Relaxed structures from a DFT study of these cases:
- the reaction Hf* + F* + HCl(g) → HfCl* + HF(g) at a top Hf atom (originally bonded to already come out onto the surface, 6.3 Å from its site, and has 6 F) on fluorinated monoclinic HfO2(-111), with 18.3 F per nm²
- the reaction HfCl* + 3 F* → Hf vacancy + HfF3Cl(g) at a top Hf atom (originally bonded to already come out onto the surface, 6.3 Å from its site, and has 6 F) on fluorinated monoclinic HfO2(-111), with 18.3 F per nm²
- the reaction Hf* + 4 F* → Hf vacancy + HfF4(g) at a top Hf atom (originally bonded to already come out onto the surface, 6.3 Å from its site, and has 6 F) on fluorinated monoclinic HfO2(-111), with 18.3 F per nm²
- the reaction Hf* + 4 F* + HCl(g) → Hf vacancy + HfF3Cl(g) + HF(g) at a top Hf atom (originally bonded to already come out onto the surface, 6.3 Å from its site, and has 6 F) on fluorinated monoclinic HfO2(-111), with 18.3 F per nm²
- the reaction Hf* + F* + SiCl4(g) → HfCl* + SiFCl3(g) at a top Hf atom (originally bonded to already come out onto the surface, 6.3 Å from its site, and has 6 F) on fluorinated monoclinic HfO2(-111), with 18.3 F per nm²
- the reaction Hf* + 4 F* + SiCl4(g) → Hf vacancy + HfF3Cl(g) + SiFCl3(g) at a top Hf atom (originally bonded to already come out onto the surface, 6.3 Å from its site, and has 6 F) on fluorinated monoclinic HfO2(-111), with 18.3 F per nm²
- a top Hf atom (originally bonded to already come out onto the surface, 6.3 Å from its site, and has 6 F) carrying 1 Cl (the surface has 1 F fewer) on fluorinated monoclinic HfO2(-111), with 18.3 F per nm²

They can include metastable forms and reference structures, such as a clean host or a free molecule. Learned potentials proposed many of the starting structures, and made any amorphous part.

A slab (ClF47Hf36O48), relaxed in r2SCAN+rVV10 with the first 48 atoms held:
132
Lattice="11.8704 0 0 -4.9449 11.0328 0 0 0 30" pbc="T T F"
F 9.338 1.95 6.002
F 3.736 5.632 6
F -1.868 9.308 6
F 6.496 1.331 6.55
F 0.893 5.012 6.549
F 7.156 8.689 6.55
F 2.478 2.904 6.79
F 8.741 6.584 6.793
F 3.136 10.257 6.793
F -0.059 2.375 6.91
F 6.208 6.051 6.912
F 0.603 9.726 6.913
F 7.902 3.656 7.112
F 2.297 7.333 7.113
F -3.308 11.009 7.113
F 10.588 0.273 7.436
F 4.982 3.952 7.436
F -0.624 7.63 7.437
O 4.238 0.622 7.831
Hf 9.644 2.478 7.787
O -1.368 4.301 7.831
Hf 4.039 6.155 7.787
O 4.898 7.978 7.832
Hf -1.566 9.832 7.787
Hf 6.326 0.195 8.047
Hf 0.721 3.875 8.045
Hf 6.986 7.552 8.046
Hf 3.796 2.488 8.232
Hf -1.809 6.166 8.234
Hf 4.457 9.844 8.233
F 8.348 0.873 8.5
F 2.743 4.551 8.499
F -2.862 8.229 8.502
Hf 0.484 0.349 8.714
Hf 6.749 4.027 8.713
Hf 1.143 7.705 8.713
F 1.806 2.053 8.871
O 5.873 2.157 8.941
F 8.072 5.729 8.873
O 0.267 5.835 8.941
F 2.467 9.407 8.875
O 6.533 9.512 8.942
O -0.677 2.062 9.205
O 5.588 5.74 9.205
O -0.017 9.419 9.206
O 8.494 3.226 9.455
O 2.889 6.904 9.455
O -2.716 10.583 9.456
O 3.787 2.895 10.178
O -1.814 6.575 10.174
O 4.481 10.277 10.176
O 6.598 0.196 10.467
O 0.966 3.81 10.467
O 7.286 7.562 10.509
O 0.226 0.261 10.81
O 6.486 3.932 10.806
O 0.853 7.637 10.807
Hf 5.499 1.967 11.049
Hf -0.098 5.641 11.084
Hf 6.159 9.318 11.099
Hf -0.297 2.291 11.248
O 4.89 7.766 11.235
O 4.2 0.432 11.279
O -1.388 4.069 11.336
Hf 5.965 5.983 11.298
Hf 0.367 9.669 11.318
Hf 8.53 3.492 11.53
O 4.038 5.348 11.512
Hf 2.912 7.131 11.508
Hf -2.668 10.839 11.513
O 9.628 1.686 11.575
O -1.584 9.043 11.568
Hf 8.356 0.1 11.725
Hf 2.723 3.832 11.76
Hf -2.857 7.458 11.75
O 7.996 5.535 12.043
O 2.416 9.221 11.985
O 1.739 1.836 12.106
O 1.656 5.589 12.117
O 7.209 1.887 12.298
O -3.969 9.287 12.367
O 4.518 2.919 12.619
O -1.182 6.499 12.631
O 5.136 10.218 12.65
F -0.276 2.443 13.354
O 5.877 6.117 13.392
O 0.45 10.026 13.372
O 3.431 7.482 13.529
O 8.682 3.628 13.635
O -2.28 10.974 13.65
O 2.427 3.651 13.887
O -3.239 7.302 13.883
O 3.105 11.019 13.903
F 0.798 7.489 13.997
Hf 2.158 9.059 14.075
Hf 1.453 1.66 14.2
Hf 7.667 5.364 14.154
F 0.092 4.976 14.27
O 0.208 0.053 14.452
Hf 7.707 2.042 14.472
Hf 4.523 3.251 14.523
F 6.135 8.635 14.463
F 5.599 1.319 14.571
Hf -1.114 6.765 14.594
Hf -3.503 9.318 14.552
Hf 5.172 10.608 14.63
O 6.447 3.706 14.696
F 9.745 1.534 14.933
Hf 4.724 6.886 14.992
O -1.482 8.71 14.995
Hf -0.663 10.589 15.134
F 3.327 1.775 15.332
O 3.977 5.029 15.278
F 9.391 5.486 15.432
F 3.832 9.135 15.358
Hf 1.782 5.029 15.498
F 0.927 2.897 15.708
F 6.642 6.152 15.732
F 1.106 9.532 15.741
F 2.598 6.929 15.801
F -2.649 10.641 15.986
F 0.154 6.295 16.19
F 7.581 1.763 16.345
F 7.742 8.609 16.33
F 5.68 10.285 16.583
F 5.095 7.657 16.842
F 4.694 0.241 16.853
F 2.07 4.516 17.266
Hf 6.415 8.868 18.082
F -4.284 10.24 18.618
Cl 7.373 6.969 19.05
F 4.93 9.235 19.17

A slab (ClF47Hf36O48), relaxed in r2SCAN+rVV10 with the first 48 atoms held:
132
Lattice="11.8704 0 0 -4.9449 11.0328 0 0 0 30" pbc="T T F"
F 9.338 1.95 6.002
F 3.736 5.632 6
F -1.868 9.308 6
F 6.496 1.331 6.55
F 0.893 5.012 6.549
F 7.156 8.689 6.55
F 2.478 2.904 6.79
F 8.741 6.584 6.793
F 3.136 10.257 6.793
F -0.059 2.375 6.91
F 6.208 6.051 6.912
F 0.603 9.726 6.913
F 7.902 3.656 7.112
F 2.297 7.333 7.113
F -3.308 11.009 7.113
F 10.588 0.273 7.436
F 4.982 3.952 7.436
F -0.624 7.63 7.437
O 4.238 0.622 7.831
Hf 9.644 2.478 7.787
O -1.368 4.301 7.831
Hf 4.039 6.155 7.787
O 4.898 7.978 7.832
Hf -1.566 9.832 7.787
Hf 6.326 0.195 8.047
Hf 0.721 3.875 8.045
Hf 6.986 7.552 8.046
Hf 3.796 2.488 8.232
Hf -1.809 6.166 8.234
Hf 4.457 9.844 8.233
F 8.348 0.873 8.5
F 2.743 4.551 8.499
F -2.862 8.229 8.502
Hf 0.484 0.349 8.714
Hf 6.749 4.027 8.713
Hf 1.143 7.705 8.713
F 1.806 2.053 8.871
O 5.873 2.157 8.941
F 8.072 5.729 8.873
O 0.267 5.835 8.941
F 2.467 9.407 8.875
O 6.533 9.512 8.942
O -0.677 2.062 9.205
O 5.588 5.74 9.205
O -0.017 9.419 9.206
O 8.494 3.226 9.455
O 2.889 6.904 9.455
O -2.716 10.583 9.456
O 3.789 2.904 10.181
O -1.808 6.569 10.175
O 4.481 10.282 10.17
O 6.595 0.2 10.463
O 0.973 3.832 10.469
O 7.278 7.556 10.497
O 0.216 0.256 10.81
O 6.483 3.935 10.809
O 0.862 7.627 10.81
Hf 5.492 1.974 11.055
Hf -0.095 5.645 11.091
Hf 6.158 9.318 11.095
O 4.879 7.766 11.229
O 4.207 0.432 11.283
Hf -0.282 2.29 11.256
O -1.381 4.074 11.344
Hf 5.966 5.984 11.293
Hf 0.364 9.667 11.311
Hf 8.536 3.494 11.527
O 4.033 5.345 11.527
Hf 2.918 7.127 11.507
Hf -2.673 10.853 11.514
O 9.634 1.688 11.585
O -1.581 9.044 11.551
Hf 8.355 0.107 11.712
Hf -2.852 7.46 11.736
Hf 2.707 3.812 11.768
O 8.01 5.533 12.03
O 2.422 9.22 11.98
O 1.75 1.845 12.064
O 1.65 5.583 12.187
O 7.203 1.895 12.29
O -3.959 9.271 12.337
O 4.484 2.919 12.646
O -1.156 6.534 12.638
O 5.108 10.198 12.641
F -0.255 2.446 13.343
O 5.922 6.191 13.371
O 0.444 9.97 13.374
O 3.406 7.465 13.546
O 8.663 3.633 13.633
O -2.254 10.956 13.631
O 8.036 0.002 13.89
O 2.349 3.648 13.937
O -3.23 7.3 13.873
Hf 7.661 5.365 14.143
F 0.879 7.393 14.066
Hf 2.179 9.092 14.069
Hf 1.45 1.632 14.265
F 0.015 4.952 14.305
O -4.733 11.028 14.308
F 6.172 8.645 14.437
Hf 7.675 2.051 14.464
Hf 4.478 3.293 14.543
Hf -3.498 9.32 14.516
F 5.583 1.314 14.553
Hf -1.161 6.777 14.608
Hf 5.199 10.666 14.606
O 6.416 3.72 14.682
F 9.723 1.567 14.913
Hf 4.803 6.989 14.984
O -1.477 8.72 15.005
O 3.999 5.147 15.121
Hf -0.667 10.597 15.128
Hf 1.831 5.382 15.165
F 3.34 1.785 15.347
F 3.899 9.171 15.318
F 9.36 5.497 15.447
F 6.647 6.151 15.734
F 1.13 9.562 15.732
F 0.664 2.266 15.86
F 2.721 7.087 15.905
F -2.69 10.683 15.938
F 0.161 6.421 16.158
F 7.552 1.769 16.337
F 7.779 8.605 16.306
F 5.761 10.335 16.537
F 1.906 4.397 16.734
F 5.18 7.731 16.847
F 4.657 0.21 16.867
Hf 6.505 8.947 18.071
F -4.145 10.29 18.56
Cl 7.417 7.044 19.073
F 5.03 9.376 19.152
